Relaxed structures: Pm-3m HoMg(110) on F-43m BP(110)

3 cells of HoMg(110) on 4 of BP(110), with [1-11] along [1-10]; the film is strained by −1.8% and −1.8% in the plane and +0.8% along its normal. The learned potential PET-MAD placed the film on the substrate, for up to three pairs of terminations. DFT then relaxed up to 6 Å on each side of the interface, with the rest of the substrate held and the rest of the film rigid, and the same atoms of each slab alone.

The interface (56 B, 15 Ho, 15 Mg and 56 P atoms), relaxed in r2SCAN+rVV10:
142
Lattice="6.4021 0 0 0 9.0539 0 0 0 48" pbc="T T F"
P 0.001 1.087 7.068
P 3.201 1.087 7.068
P 0.001 5.614 7.068
P 3.201 5.614 7.068
B 1.602 2.029 7.539
B 4.803 2.029 7.539
B 1.602 6.556 7.539
B 4.803 6.556 7.539
B 0 0.004 8.786
B 3.201 0.004 8.786
P 1.601 3.427 8.809
P 4.802 3.427 8.809
B 0 4.531 8.786
B 3.201 4.531 8.786
P 1.601 7.954 8.809
P 4.802 7.954 8.809
P 0.001 1.128 10.407
P 3.202 1.128 10.407
B 1.602 2.262 10.42
B 4.803 2.262 10.42
P 0.001 5.655 10.407
P 3.202 5.655 10.407
B 1.602 6.789 10.42
B 4.803 6.789 10.42
B 0 0 12.013
B 3.201 0 12.013
P 1.601 3.395 12.013
P 4.802 3.395 12.013
B 0 4.527 12.013
B 3.201 4.527 12.013
P 1.601 7.922 12.013
P 4.802 7.922 12.013
P 0 1.132 13.614
P 3.201 1.132 13.614
B 1.601 2.264 13.614
B 4.802 2.264 13.614
P 0 5.659 13.614
P 3.201 5.659 13.614
B 1.601 6.79 13.614
B 4.802 6.79 13.614
B 0 0 15.214
B 3.201 0 15.214
P 1.601 3.395 15.214
P 4.802 3.395 15.214
B 0 4.527 15.214
B 3.201 4.527 15.214
P 1.601 7.922 15.214
P 4.802 7.922 15.214
P 0 1.132 16.814
P 3.201 1.132 16.814
B 1.601 2.264 16.814
B 4.802 2.264 16.814
P 0 5.659 16.814
P 3.201 5.659 16.814
B 1.601 6.79 16.814
B 4.802 6.79 16.814
B 0 0 18.415
B 3.201 0 18.415
P 1.601 3.395 18.415
P 4.802 3.395 18.415
B 0 4.527 18.415
B 3.201 4.527 18.415
P 1.601 7.922 18.415
P 4.802 7.922 18.415
P 0 1.132 20.016
P 3.201 1.132 20.016
B 1.601 2.264 20.016
B 4.802 2.264 20.016
P 0 5.659 20.016
P 3.201 5.659 20.016
B 1.601 6.79 20.016
B 4.802 6.79 20.016
B 0 0 21.616
B 3.201 0 21.616
P 1.601 3.395 21.616
P 4.802 3.395 21.616
B 0 4.527 21.616
B 3.201 4.527 21.616
P 1.601 7.922 21.616
P 4.802 7.922 21.616
P 0 1.135 23.226
P 3.201 1.138 23.217
B 1.598 2.266 23.225
B 4.803 2.266 23.219
P 0 5.657 23.226
P 3.2 5.653 23.222
B 1.601 6.789 23.211
B 4.802 6.789 23.207
B 0.001 0.005 24.834
B 3.204 0.011 24.814
P 1.592 3.384 24.844
P 4.804 3.388 24.83
B 0 4.524 24.838
B 3.195 4.511 24.823
P 1.603 7.934 24.801
P 4.802 7.927 24.797
P 3.198 1.139 26.435
B 4.802 2.255 26.439
P 0.001 5.67 26.45
P 3.201 5.654 26.416
B 1.606 6.784 26.365
B 4.791 6.773 26.356
P 6.394 1.115 26.481
B 1.599 2.255 26.468
B 3.197 0.02 28.01
P 4.838 3.445 28.001
B 3.225 4.605 28.025
P 1.598 7.911 27.981
P 4.726 7.878 27.95
P 1.641 3.436 28.079
B 0.018 4.587 28.063
B 6.35 8.985 28.07
Mg 4.829 0.966 29.685
Mg 3.057 6.629 29.706
Ho 1.591 0.926 29.871
Ho 6.273 6.85 29.917
Ho 3.517 3.729 30.342
Mg 0.275 3.814 30.266
Mg 4.919 5.384 32.695
Ho 3.715 8.342 32.662
Mg 0.533 8.371 32.733
Mg 2.486 2.233 32.843
Ho 5.723 2.272 32.806
Ho 1.689 5.365 32.786
Ho 1.584 0.786 35.405
Mg 4.785 0.786 35.405
Mg 0.517 3.804 35.405
Ho 3.718 3.804 35.405
Mg 2.651 6.822 35.405
Ho 5.852 6.822 35.405
Mg 2.658 2.292 38.062
Mg 4.792 5.31 38.062
Mg 0.524 8.328 38.062
Ho 5.854 2.29 38.158
Ho 1.585 5.308 38.158
Ho 3.72 8.325 38.158
Ho 1.596 0.78 40.703
Ho 3.73 3.798 40.703
Ho 5.864 6.816 40.703
Mg 4.8 0.781 40.868
Mg 0.532 3.799 40.868
Mg 2.666 6.816 40.868

The strained slab of Pm-3m HoMg(110) alone (15 Ho and 15 Mg atoms), relaxed in r2SCAN+rVV10:
30
Lattice="6.4021 0 0 0 9.0539 0 0 0 24" pbc="T T F"
Mg 4.774 0.816 6.544
Mg 0.506 3.834 6.544
Mg 2.64 6.852 6.544
Ho 1.573 0.816 6.868
Ho 3.707 3.834 6.868
Ho 5.841 6.852 6.868
Ho 5.84 2.326 9.244
Ho 1.572 5.343 9.244
Ho 3.707 8.361 9.244
Mg 2.639 2.326 9.428
Mg 4.774 5.344 9.428
Mg 0.505 8.361 9.428
Ho 1.569 0.819 12.005
Mg 4.77 0.819 12.005
Mg 0.502 3.837 12.005
Ho 3.703 3.837 12.005
Mg 2.636 6.855 12.005
Ho 5.837 6.855 12.005
Mg 2.642 2.325 14.662
Mg 4.776 5.343 14.662
Mg 0.508 8.361 14.662
Ho 5.838 2.323 14.758
Ho 1.57 5.34 14.758
Ho 3.704 8.358 14.758
Ho 1.581 0.813 17.302
Ho 3.715 3.831 17.302
Ho 5.849 6.849 17.302
Mg 4.785 0.814 17.468
Mg 0.516 3.832 17.468
Mg 2.65 6.849 17.468
